Relaxed structures: Pm-3m NdHg(110) on Fm-3m KF(100)

2 cells of NdHg(110) on 3 of KF(100), with [001] along [011]; the film is strained by +4.1% and −1.8% in the plane and −0.2% along its normal. The learned potential PET-MAD placed the film on the substrate, for up to three pairs of terminations. DFT then relaxed up to 6 Å on each side of the interface, with the rest of the substrate held and the rest of the film rigid, and the same atoms of each slab alone.

The interface (21 F, 10 Hg, 21 K and 10 Nd atoms), relaxed in r2SCAN+rVV10:
62
Lattice="3.7311 0 0 0 11.1933 0 0 0 44.8" pbc="T T F"
K 0 0 7.247
K 0 3.731 7.247
K 0 7.462 7.247
F 1.865 1.864 7.27
F 1.865 5.595 7.27
F 1.865 9.326 7.27
F 0.004 0.005 9.881
K 1.875 1.873 9.893
F 0.004 3.737 9.881
K 1.875 5.604 9.893
F 0.004 7.468 9.881
K 1.875 9.335 9.893
K 0 0 12.537
F 1.866 1.866 12.537
K 0 3.731 12.537
F 1.866 5.597 12.537
K 0 7.462 12.537
F 1.866 9.328 12.537
F 0 0 15.175
K 1.866 1.866 15.175
F 0 3.731 15.175
K 1.866 5.597 15.175
F 0 7.462 15.175
K 1.866 9.328 15.175
K 0 0 17.814
F 1.866 1.866 17.814
K 0 3.731 17.814
F 1.866 5.597 17.814
K 0 7.462 17.814
F 1.866 9.328 17.814
K 1.861 1.858 20.336
F 3.727 3.801 20.435
F 3.727 11.111 20.435
K 1.862 5.58 20.556
K 1.862 9.332 20.555
F 3.727 7.456 20.685
F 1.858 1.853 22.734
K 3.724 0.189 23.181
K 3.724 3.52 23.174
K 3.728 7.449 23.498
F 1.857 5.317 23.817
F 1.858 9.58 23.822
Nd 1.856 4.818 26.272
Nd 1.856 10.068 26.276
Hg 3.719 1.852 26.384
Hg 3.72 7.443 26.666
Hg 3.721 4.63 28.903
Hg 3.722 10.281 28.905
Nd 1.854 1.856 28.989
Nd 1.853 7.451 29.192
Hg 3.719 1.849 31.691
Nd 1.853 4.647 31.691
Hg 3.719 7.446 31.691
Nd 1.853 10.244 31.691
Nd 1.856 1.848 34.45
Nd 1.856 7.445 34.45
Hg 3.723 4.651 34.559
Hg 3.723 10.247 34.559
Hg 3.715 1.834 37.204
Hg 3.715 7.431 37.204
Nd 1.849 4.634 37.267
Nd 1.849 10.23 37.267

The strained slab of Pm-3m NdHg(110) alone (10 Hg and 10 Nd atoms), relaxed in r2SCAN+rVV10:
20
Lattice="3.7311 0 0 0 11.1933 0 0 0 25.6" pbc="T T F"
Hg 3.713 1.855 7.546
Hg 3.713 7.451 7.546
Nd 1.848 4.652 7.586
Nd 1.848 10.249 7.586
Nd 1.848 1.856 10.138
Hg 3.713 4.654 10.118
Nd 1.848 7.453 10.139
Hg 3.713 10.25 10.118
Hg 3.713 1.861 12.797
Nd 1.847 4.659 12.797
Hg 3.713 7.458 12.797
Nd 1.847 10.256 12.797
Nd 1.85 1.86 15.556
Nd 1.85 7.457 15.556
Hg 3.717 4.662 15.665
Hg 3.717 10.259 15.665
Hg 3.709 1.846 18.31
Hg 3.709 7.442 18.31
Nd 1.843 4.645 18.374
Nd 1.843 10.242 18.374
